Relaxed structures: P6/mmm NdGa2(10-12) on Pm-3m SrZrO3(100)

1 cell of NdGa2(10-12) on 2 of SrZrO3(100), with [1-210] along [010]; the film is strained by −2.2% and −2.5% in the plane and +2.2% along its normal. The learned potential PET-MAD placed the film on the substrate, for up to three pairs of terminations. DFT then relaxed up to 6 Å on each side of the interface, with the rest of the substrate held and the rest of the film rigid, and the same atoms of each slab alone.

The strained slab of P6/mmm NdGa2(10-12) alone (14 Ga and 7 Nd atoms), relaxed in r2SCAN+rVV10:
21
Lattice="4.1398 0 0 0 8.2797 0 0 0 25.6" pbc="T T F"
Nd 0.009 8.082 6.816
Ga 0.009 4.659 7.318
Ga 2.079 5.957 7.497
Nd 2.08 2.859 8.534
Ga 2.079 7.961 9.036
Ga 0.009 0.74 9.752
Nd 0.008 5.932 10.378
Ga 0.01 2.84 10.946
Ga 2.08 3.821 11.657
Nd 2.079 0.73 12.226
Ga 2.078 5.897 12.856
Ga 0.008 6.928 13.492
Nd 0.015 3.747 14.156
Ga 0.005 0.691 14.83
Ga 2.076 1.603 15.707
Nd 2.084 6.819 16.016
Ga 2.079 3.818 16.639
Ga 0.009 4.875 17.293
Nd 0.011 1.841 18.153
Ga 0.012 7.032 18.409
Ga 2.081 8.187 18.959

The interface (14 Ga, 7 Nd, 30 O, 10 Sr and 10 Zr atoms), relaxed in r2SCAN+rVV10:
71
Lattice="4.1398 0 0 0 8.2797 0 0 0 46.08" pbc="T T F"
O 2.052 2.053 6.567
O 2.052 6.193 6.567
Sr 0.012 0.011 6.878
Sr 0.012 4.151 6.878
Zr 2.069 2.069 8.592
O 4.137 2.063 8.649
O 2.067 4.137 8.649
Zr 2.069 6.209 8.592
O 4.137 6.203 8.649
O 2.067 8.277 8.649
O 2.069 2.069 10.724
O 2.069 6.209 10.724
Sr 0 4.137 10.785
Sr 0 8.277 10.785
O 2.07 0 12.78
O 0 2.07 12.78
Zr 2.07 2.07 12.78
O 2.07 4.14 12.78
O 0 6.21 12.78
Zr 2.07 6.21 12.78
Sr 0 0 14.85
O 2.07 2.07 14.85
Sr 0 4.14 14.85
O 2.07 6.21 14.85
O 2.07 0 16.92
O 0 2.07 16.92
Zr 2.07 2.07 16.92
O 2.07 4.14 16.92
O 0 6.21 16.92
Zr 2.07 6.21 16.92
Sr 0 0 18.99
O 2.07 2.07 18.99
Sr 0 4.14 18.99
O 2.07 6.21 18.99
O 2.069 4.142 20.823
O 0 6.317 21.041
O 0 2.004 21.079
Zr 2.07 2.103 21.058
Zr 2.07 6.194 21.061
O 2.069 0.014 21.241
Sr 4.139 8.271 22.98
O 2.07 2.418 23.143
Sr 0 4.179 23.129
O 2.069 5.858 23.092
O 2.069 0.048 24.601
O 4.139 6.013 24.93
Zr 2.07 2.059 25.122
O 0 2.363 25.092
Zr 2.069 6.343 25.121
O 2.069 4.139 25.449
Nd 4.139 4.317 26.849
Ga 4.136 7.675 27.858
Ga 2.067 6.323 27.955
Ga 4.135 1.768 28.605
Ga 2.065 2.988 29.142
Nd 2.065 0.072 30.14
Ga 2.065 5.197 30.276
Ga 4.135 6.09 31.336
Nd 4.135 3.089 31.673
Ga 4.135 0.005 32.407
Ga 2.065 1.036 33.043
Nd 2.066 6.201 33.67
Ga 2.061 2.992 34.461
Ga 4.13 4.136 34.88
Nd 0.001 0.928 35.633
Ga 4.13 6.044 36.369
Ga 2.062 7.175 36.978
Nd 2.064 3.963 37.529
Ga 2.065 0.829 38.588
Ga 4.135 2.141 38.758
Nd 4.132 6.994 39.281

The strained slab of P6/mmm NdGa2(10-12) alone (14 Ga and 7 Nd atoms), relaxed in r2SCAN+rVV10:
21
Lattice="4.1398 0 0 0 8.2797 0 0 0 25.6" pbc="T T F"
Ga 2.062 6.739 6.686
Ga 4.132 7.91 7.354
Nd 4.133 4.931 7.713
Ga 4.133 1.866 8.346
Ga 2.063 2.904 9.052
Nd 2.063 8.164 9.648
Ga 2.063 5.024 10.193
Ga 4.133 6.036 10.9
Nd 4.133 2.974 11.521
Ga 4.133 8.136 12.095
Ga 2.063 0.887 12.731
Nd 2.064 6.052 13.358
Ga 2.059 2.843 14.148
Ga 4.129 3.986 14.567
Nd 0 0.778 15.321
Ga 4.129 5.895 16.056
Ga 2.06 7.026 16.666
Nd 2.062 3.814 17.216
Ga 2.064 0.679 18.275
Ga 4.133 1.991 18.446
Nd 4.13 6.845 18.969

The interface (14 Ga, 7 Nd, 30 O, 10 Sr and 10 Zr atoms), relaxed in r2SCAN+rVV10:
71
Lattice="4.1398 0 0 0 8.2797 0 0 0 46.08" pbc="T T F"
O 0.002 2.064 6.517
Zr 2.068 2.065 6.503
O 2.075 4.136 6.516
O 0.002 6.204 6.517
Zr 2.068 6.205 6.503
O 2.075 8.276 6.516
Sr 4.132 4.134 8.337
Sr 4.132 8.274 8.337
O 2.075 2.068 8.457
O 2.075 6.208 8.457
O 0.004 2.07 10.543
Zr 2.071 2.069 10.548
O 2.084 4.139 10.545
O 0.004 6.21 10.543
Zr 2.071 6.209 10.548
O 2.084 8.279 10.545
Sr 0 0 12.594
O 2.07 2.07 12.594
Sr 0 4.14 12.594
O 2.07 6.21 12.594
O 2.07 0 14.664
O 0 2.07 14.664
Zr 2.07 2.07 14.664
O 2.07 4.14 14.664
O 0 6.21 14.664
Zr 2.07 6.21 14.664
Sr 0 0 16.734
O 2.07 2.07 16.734
Sr 0 4.14 16.734
O 2.07 6.21 16.734
O 2.07 0 18.804
O 0 2.07 18.804
Zr 2.07 2.07 18.804
O 2.07 4.14 18.804
O 0 6.21 18.804
Zr 2.07 6.21 18.804
Sr 0 0.021 20.724
O 2.07 1.748 20.863
Sr 0.001 4.305 20.91
O 2.07 6.399 20.879
O 2.07 4.129 22.553
O 0 2.061 22.914
Zr 2.07 2.098 22.891
O 0 6.123 22.871
Zr 2.07 6.259 22.99
O 2.071 -0.001 23.336
Sr 0.001 4.075 24.705
Sr 0.001 0.448 24.948
O 2.07 2.333 24.963
O 2.07 5.69 24.972
Ga 2.071 2.236 27.248
Nd 2.071 5.832 27.223
Ga 0.001 3.513 28.001
Nd 0.002 0.491 28.996
Ga 0.001 5.608 29.475
Ga 2.071 6.624 30.255
Nd 2.071 3.514 30.764
Ga 2.072 0.466 31.376
Ga 0.003 1.438 32.13
Nd 0 6.641 32.664
Ga 4.139 3.528 33.294
Ga 2.07 4.559 33.929
Nd 2.077 1.378 34.594
Ga 2.067 6.602 35.267
Ga 4.138 7.514 36.144
Nd 0.006 4.451 36.454
Ga 0 1.449 37.077
Ga 2.071 2.507 37.73
Nd 2.072 7.752 38.59
Ga 2.073 4.664 38.846
Ga 0.003 5.819 39.397
